Relaxed structures: Pnma Ir3Si4(100) on Cmcm ScGe(010)

2 cells of Ir3Si4(100) on 3 of ScGe(010), with [010] along [001]; the film is strained by +3.9% and +1.8% in the plane and −1.3% along its normal. The learned potential PET-MAD placed the film on the substrate, for up to three pairs of terminations. DFT then relaxed up to 6 Å on each side of the interface, with the rest of the substrate held and the rest of the film rigid, and the same atoms of each slab alone.

The interface (18 Ge, 24 Ir, 18 Sc and 32 Si atoms), relaxed in r2SCAN+rVV10:
92
Lattice="3.7582 0 0 0 12.0262 0 0 0 46.08" pbc="T T F"
Sc 2.809 0.005 7.139
Sc 2.809 4.014 7.139
Sc 2.809 8.022 7.139
Ge 0.929 2.009 7.373
Ge 0.929 6.018 7.373
Ge 0.929 10.026 7.373
Ge 2.811 2.005 9.272
Ge 2.811 6.013 9.272
Ge 2.811 10.022 9.272
Sc 0.932 0 9.745
Sc 0.932 4.009 9.745
Sc 0.932 8.018 9.745
Sc 2.819 2.004 12.015
Sc 2.819 6.013 12.015
Sc 2.819 10.022 12.015
Ge 0.94 0 12.487
Ge 0.94 4.009 12.487
Ge 0.94 8.017 12.487
Ge 2.819 0 14.292
Ge 2.819 4.009 14.292
Ge 2.819 8.017 14.292
Sc 0.94 2.004 14.764
Sc 0.94 6.013 14.764
Sc 0.94 10.022 14.764
Sc 2.817 4.028 17.027
Sc 2.817 7.971 17.029
Sc 2.817 12.008 17.051
Ge 0.938 2.031 17.492
Ge 0.938 5.973 17.528
Ge 0.938 9.945 17.471
Ge 2.817 2.029 19.188
Ge 2.817 10.108 19.212
Ge 2.817 6.021 19.373
Sc 0.938 7.984 19.788
Sc 0.938 4.053 19.851
Sc 0.937 0.089 20.187
Si 2.817 2.976 21.521
Si 2.816 9.407 21.53
Ir 2.816 5.576 22.099
Ir 2.816 11.741 22.414
Ir 0.937 1.973 22.478
Ir 0.937 8.114 22.462
Si 0.937 4.375 22.773
Si 0.937 10.456 22.875
Si 2.816 7.466 23.799
Si 2.816 1.565 23.968
Si 2.816 4.932 24.607
Si 2.816 10.942 24.743
Ir 0.936 3.426 25.021
Ir 0.936 9.435 25.095
Ir 2.816 6.894 26.15
Ir 2.816 0.955 26.245
Si 0.937 5.327 26.508
Si 0.937 11.36 26.543
Si 0.935 2.633 27.327
Si 0.935 8.646 27.327
Si 2.817 5.832 28.309
Si 2.817 11.845 28.309
Ir 0.941 4.533 28.842
Ir 0.941 10.546 28.842
Ir 2.812 2.143 28.9
Ir 2.812 8.156 28.9
Si 0.932 0.839 29.911
Si 0.932 6.852 29.911
Si 2.809 3.847 30.635
Si 2.809 9.86 30.635
Ir 0.93 5.157 31.649
Ir 0.93 11.171 31.649
Ir 2.813 1.528 31.703
Ir 2.813 7.541 31.703
Si 0.934 2.825 32.237
Si 0.934 8.838 32.237
Si 2.813 5.647 33.219
Si 2.813 11.66 33.219
Si 2.808 2.366 34.021
Si 2.808 8.379 34.021
Ir 0.929 3.971 34.338
Ir 0.929 9.984 34.338
Ir 2.811 0.446 35.504
Ir 2.811 6.459 35.504
Si 0.931 1.997 35.863
Si 0.931 8.01 35.863
Si 0.93 4.731 36.614
Si 0.93 10.745 36.614
Si 2.809 1.554 37.729
Si 2.809 7.567 37.729
Ir 0.929 2.82 38.108
Ir 2.808 5.202 38.11
Ir 0.929 8.833 38.108
Ir 2.808 11.215 38.11
Si 0.933 0.372 38.98
Si 0.933 6.385 38.98

The strained slab of Pnma Ir3Si4(100) alone (24 Ir and 32 Si atoms), relaxed in r2SCAN+rVV10:
56
Lattice="3.7582 0 0 0 12.0262 0 0 0 30.72" pbc="T T F"
Si 2.814 3.208 6.707
Si 2.814 9.221 6.707
Ir 0.935 2.007 7.575
Ir 2.814 5.642 7.557
Ir 0.935 8.02 7.575
Ir 2.814 11.656 7.557
Si 0.935 4.391 7.892
Si 0.935 10.404 7.892
Si 2.814 1.567 9.026
Si 2.814 7.581 9.026
Si 2.814 4.845 9.796
Si 2.814 10.858 9.796
Ir 0.935 3.291 10.137
Ir 0.935 9.305 10.137
Ir 2.814 0.834 11.286
Ir 2.814 6.847 11.286
Si 0.936 5.239 11.614
Si 0.936 11.252 11.614
Si 0.934 2.527 12.413
Si 0.934 8.54 12.413
Si 2.817 5.726 13.394
Si 2.817 11.739 13.394
Ir 0.94 4.427 13.927
Ir 0.94 10.441 13.927
Ir 2.811 2.038 13.986
Ir 2.811 8.051 13.986
Si 0.931 0.733 14.996
Si 0.931 6.746 14.996
Si 2.808 3.741 15.72
Si 2.808 9.754 15.72
Ir 0.929 5.052 16.734
Ir 0.929 11.065 16.734
Ir 2.812 1.422 16.788
Ir 2.812 7.435 16.788
Si 0.933 2.72 17.322
Si 0.933 8.733 17.322
Si 2.812 5.541 18.304
Si 2.812 11.554 18.304
Si 2.807 2.26 19.106
Si 2.807 8.273 19.106
Ir 0.928 3.865 19.424
Ir 0.928 9.878 19.424
Ir 2.81 0.34 20.589
Ir 2.81 6.353 20.589
Si 0.93 1.891 20.948
Si 0.93 7.904 20.948
Si 0.929 4.626 21.7
Si 0.929 10.639 21.7
Si 2.808 1.448 22.814
Si 2.808 7.462 22.814
Ir 0.929 2.714 23.194
Ir 2.807 5.096 23.195
Ir 0.929 8.727 23.194
Ir 2.807 11.11 23.195
Si 0.932 0.266 24.065
Si 0.932 6.279 24.065

The interface (18 Ge, 24 Ir, 18 Sc and 32 Si atoms), relaxed in r2SCAN+rVV10:
92
Lattice="3.7582 0 0 0 12.0262 0 0 0 46.08" pbc="T T F"
Sc 2.809 0.005 7.124
Sc 2.809 4.014 7.124
Sc 2.809 8.022 7.124
Ge 0.929 2.009 7.358
Ge 0.929 6.018 7.358
Ge 0.929 10.026 7.358
Ge 2.811 2.005 9.257
Ge 2.811 6.013 9.257
Ge 2.811 10.022 9.257
Sc 0.932 0 9.73
Sc 0.932 4.009 9.73
Sc 0.932 8.018 9.73
Sc 2.819 2.004 12
Sc 2.819 6.013 12
Sc 2.819 10.022 12
Ge 0.94 0 12.472
Ge 0.94 4.009 12.472
Ge 0.94 8.017 12.472
Ge 2.819 0 14.277
Ge 2.819 4.009 14.277
Ge 2.819 8.017 14.277
Sc 0.94 2.004 14.749
Sc 0.94 6.013 14.749
Sc 0.94 10.022 14.749
Sc 2.817 0.041 17.047
Sc 2.817 3.975 16.983
Sc 2.817 8.027 17.041
Ge 0.937 2.008 17.49
Ge 0.938 5.949 17.455
Ge 0.938 10.093 17.501
Ge 2.816 5.999 19.216
Ge 2.816 10.026 19.236
Ge 2.816 2.036 19.296
Sc 0.936 3.971 19.753
Sc 0.938 7.973 19.856
Sc 0.936 0.137 20.136
Si 2.814 4.948 21.485
Si 2.814 10.699 21.55
Si 0.935 2.051 22.049
Si 0.934 8.021 22.473
Ir 2.814 0.702 22.823
Ir 0.935 4.335 22.85
Ir 0.935 10.344 22.896
Ir 2.813 6.757 22.986
Si 2.814 3 23.771
Si 2.813 9.084 23.978
Si 0.934 0.136 24.542
Si 0.934 6.05 24.631
Ir 2.814 1.374 25.597
Ir 0.933 3.768 25.669
Ir 2.814 7.375 25.696
Ir 0.934 9.799 25.693
Si 2.812 5.043 26.219
Si 2.812 11.11 26.201
Si 0.936 1.86 27.197
Si 0.936 7.873 27.197
Si 0.931 4.592 27.998
Si 0.931 10.605 27.998
Ir 2.81 0.183 28.316
Ir 2.81 6.196 28.316
Ir 0.937 2.623 29.497
Ir 0.937 8.636 29.497
Si 2.813 4.227 29.817
Si 2.813 10.241 29.817
Si 2.815 0.956 30.615
Si 2.815 6.969 30.615
Si 0.932 3.768 31.602
Si 0.932 9.781 31.602
Ir 2.81 5.068 32.129
Ir 2.81 11.081 32.129
Ir 0.939 1.443 32.189
Ir 0.939 7.456 32.189
Si 2.818 2.748 33.2
Si 2.818 8.761 33.2
Si 0.94 5.755 33.923
Si 0.94 11.768 33.923
Ir 2.818 4.454 34.928
Ir 2.818 10.467 34.928
Ir 0.939 2.073 34.974
Ir 0.939 8.086 34.974
Si 2.82 0.762 35.513
Si 2.82 6.775 35.513
Si 0.939 4.02 36.499
Si 0.939 10.033 36.499
Si 0.945 1.234 37.288
Si 0.945 7.247 37.288
Ir 2.823 5.788 37.615
Ir 2.823 11.801 37.615
Ir 0.941 3.145 38.646
Ir 0.941 9.158 38.646
Si 2.822 1.783 38.969
Si 2.822 7.796 38.969

The strained slab of Pnma Ir3Si4(100) alone (24 Ir and 32 Si atoms), relaxed in r2SCAN+rVV10:
56
Lattice="3.7582 0 0 0 12.0262 0 0 0 30.72" pbc="T T F"
Si 2.813 4.894 6.631
Si 2.813 10.908 6.631
Si 0.932 2.039 7.405
Si 0.932 8.052 7.405
Ir 2.811 0.774 8.034
Ir 0.933 4.364 7.998
Ir 2.811 6.786 8.034
Ir 0.933 10.378 7.997
Si 2.812 3.072 9.005
Si 2.812 9.085 9.004
Si 0.933 0.121 9.723
Si 0.933 6.134 9.722
Ir 2.813 1.416 10.78
Ir 0.933 3.821 10.807
Ir 2.813 7.429 10.78
Ir 0.932 9.834 10.807
Si 2.812 5.115 11.335
Si 2.812 11.128 11.335
Si 0.935 1.901 12.324
Si 0.935 7.915 12.324
Si 0.931 4.633 13.126
Si 0.931 10.647 13.126
Ir 2.81 0.224 13.444
Ir 2.81 6.237 13.444
Ir 0.936 2.664 14.624
Ir 0.936 8.677 14.624
Si 2.813 4.269 14.944
Si 2.813 10.282 14.944
Si 2.815 0.997 15.742
Si 2.815 7.01 15.742
Si 0.932 3.809 16.729
Si 0.932 9.822 16.729
Ir 0.939 1.484 17.316
Ir 2.81 5.109 17.256
Ir 0.939 7.497 17.316
Ir 2.81 11.122 17.256
Si 2.817 2.789 18.327
Si 2.817 8.803 18.327
Si 0.94 5.796 19.051
Si 0.94 11.809 19.051
Ir 0.938 2.114 20.101
Ir 2.818 4.495 20.055
Ir 0.938 8.127 20.101
Ir 2.818 10.508 20.055
Si 2.819 0.803 20.64
Si 2.819 6.816 20.64
Si 0.939 4.061 21.627
Si 0.939 10.074 21.627
Si 0.944 1.275 22.415
Si 0.944 7.288 22.415
Ir 2.823 5.829 22.742
Ir 2.823 11.842 22.742
Ir 0.941 3.186 23.773
Ir 0.941 9.199 23.773
Si 2.822 1.824 24.096
Si 2.822 7.838 24.096

The interface (18 Ge, 24 Ir, 18 Sc and 32 Si atoms), relaxed in r2SCAN+rVV10:
92
Lattice="3.7582 0 0 0 12.0262 0 0 0 46.08" pbc="T T F"
Sc 2.809 0.005 7.092
Sc 2.809 4.014 7.092
Sc 2.809 8.022 7.092
Ge 0.929 2.009 7.326
Ge 0.929 6.018 7.326
Ge 0.929 10.026 7.326
Ge 2.811 2.005 9.225
Ge 2.811 6.013 9.225
Ge 2.811 10.022 9.225
Sc 0.932 0 9.698
Sc 0.932 4.009 9.698
Sc 0.932 8.018 9.698
Sc 2.819 2.004 11.968
Sc 2.819 6.013 11.968
Sc 2.819 10.022 11.968
Ge 0.94 0 12.44
Ge 0.94 4.009 12.44
Ge 0.94 8.017 12.44
Ge 2.819 0 14.245
Ge 2.819 4.009 14.245
Ge 2.819 8.017 14.245
Sc 0.94 2.004 14.717
Sc 0.94 6.013 14.717
Sc 0.94 10.022 14.717
Sc 2.826 4.029 16.93
Sc 2.826 11.987 17.024
Sc 2.826 8.116 17.115
Ge 0.948 2.018 17.388
Ge 0.947 6.069 17.388
Ge 0.948 10.078 17.567
Ge 2.828 5.97 19.092
Ge 2.828 2.059 19.152
Sc 0.949 3.983 19.661
Ge 2.83 9.852 19.663
Sc 0.952 0.16 19.765
Sc 0.95 7.766 20.162
Si 2.839 5.685 21.554
Si 2.836 11.471 21.652
Ir 0.957 10.06 21.776
Ir 0.96 4.388 22.21
Ir 2.84 7.829 22.81
Ir 2.839 1.493 22.932
Si 0.96 6.452 23.203
Si 0.959 12.004 23.275
Si 0.96 9.389 24.004
Si 0.961 3.037 24.086
Si 2.84 6.602 24.911
Si 2.84 0.513 25.036
Ir 0.961 5.259 25.382
Ir 2.84 2.83 25.609
Ir 2.839 8.869 25.581
Ir 0.96 11.247 25.571
Si 0.961 1.542 26.631
Si 0.961 7.557 26.574
Si 2.84 4.546 27.305
Si 2.84 10.559 27.305
Ir 0.96 5.857 28.319
Ir 0.96 11.87 28.319
Ir 2.843 2.227 28.373
Ir 2.843 8.24 28.373
Si 0.964 3.525 28.907
Si 0.964 9.538 28.907
Si 2.843 0.333 29.889
Si 2.843 6.346 29.889
Si 2.838 3.065 30.691
Si 2.838 9.078 30.691
Ir 0.959 4.669 31.009
Ir 0.959 10.682 31.009
Ir 2.844 1.095 32.189
Ir 2.844 7.109 32.189
Si 0.962 2.7 32.51
Si 0.962 8.713 32.51
Si 0.964 5.442 33.308
Si 0.964 11.455 33.308
Si 2.839 2.229 34.305
Si 2.839 8.242 34.305
Ir 0.958 3.523 34.833
Ir 2.841 5.918 34.842
Ir 0.958 9.537 34.833
Ir 2.841 11.931 34.842
Si 0.965 1.201 35.91
Si 0.965 7.215 35.91
Si 2.846 4.264 36.624
Si 2.846 10.277 36.624
Ir 2.846 0.555 37.595
Ir 2.846 6.568 37.595
Ir 0.966 2.978 37.652
Ir 0.966 8.991 37.652
Si 0.967 5.305 38.217
Si 0.967 11.318 38.217
Si 2.844 2.424 39.01
Si 2.844 8.437 39.01

The strained slab of Pnma Ir3Si4(100) alone (24 Ir and 32 Si atoms), relaxed in r2SCAN+rVV10:
56
Lattice="3.7582 0 0 0 12.0262 0 0 0 30.72" pbc="T T F"
Si 2.854 5.592 6.594
Si 2.854 11.606 6.594
Ir 0.975 4.24 6.914
Ir 0.975 10.254 6.914
Ir 2.854 1.563 8
Ir 2.854 7.576 8
Si 0.975 0.106 8.299
Si 0.975 6.119 8.299
Si 0.975 3.34 9.052
Si 0.975 9.354 9.051
Si 2.854 0.575 10.072
Si 2.854 6.588 10.072
Ir 0.975 5.284 10.618
Ir 0.975 11.297 10.618
Ir 2.854 2.892 10.669
Ir 2.854 8.905 10.669
Si 0.975 1.597 11.652
Si 0.975 7.611 11.652
Si 2.854 4.609 12.391
Si 2.854 10.622 12.391
Ir 0.974 5.919 13.405
Ir 0.974 11.932 13.405
Ir 2.858 2.289 13.459
Ir 2.858 8.303 13.459
Si 0.978 3.587 13.993
Si 0.978 9.6 13.993
Si 2.857 0.396 14.975
Si 2.857 6.409 14.975
Si 2.853 3.128 15.777
Si 2.853 9.141 15.777
Ir 0.974 4.732 16.095
Ir 0.974 10.745 16.095
Ir 2.858 1.158 17.275
Ir 2.858 7.171 17.275
Si 0.977 2.763 17.596
Si 0.977 8.776 17.596
Si 0.979 5.504 18.394
Si 0.979 11.517 18.394
Si 2.854 2.291 19.391
Si 2.854 8.305 19.391
Ir 0.972 3.586 19.919
Ir 2.856 5.98 19.929
Ir 0.972 9.599 19.919
Ir 2.856 11.993 19.929
Si 0.98 1.264 20.996
Si 0.98 7.277 20.996
Si 2.86 4.326 21.71
Si 2.86 10.339 21.71
Ir 2.861 0.618 22.681
Ir 0.981 3.04 22.738
Ir 2.861 6.631 22.681
Ir 0.981 9.053 22.738
Si 0.982 5.368 23.303
Si 0.982 11.381 23.303
Si 2.859 2.486 24.096
Si 2.859 8.5 24.096
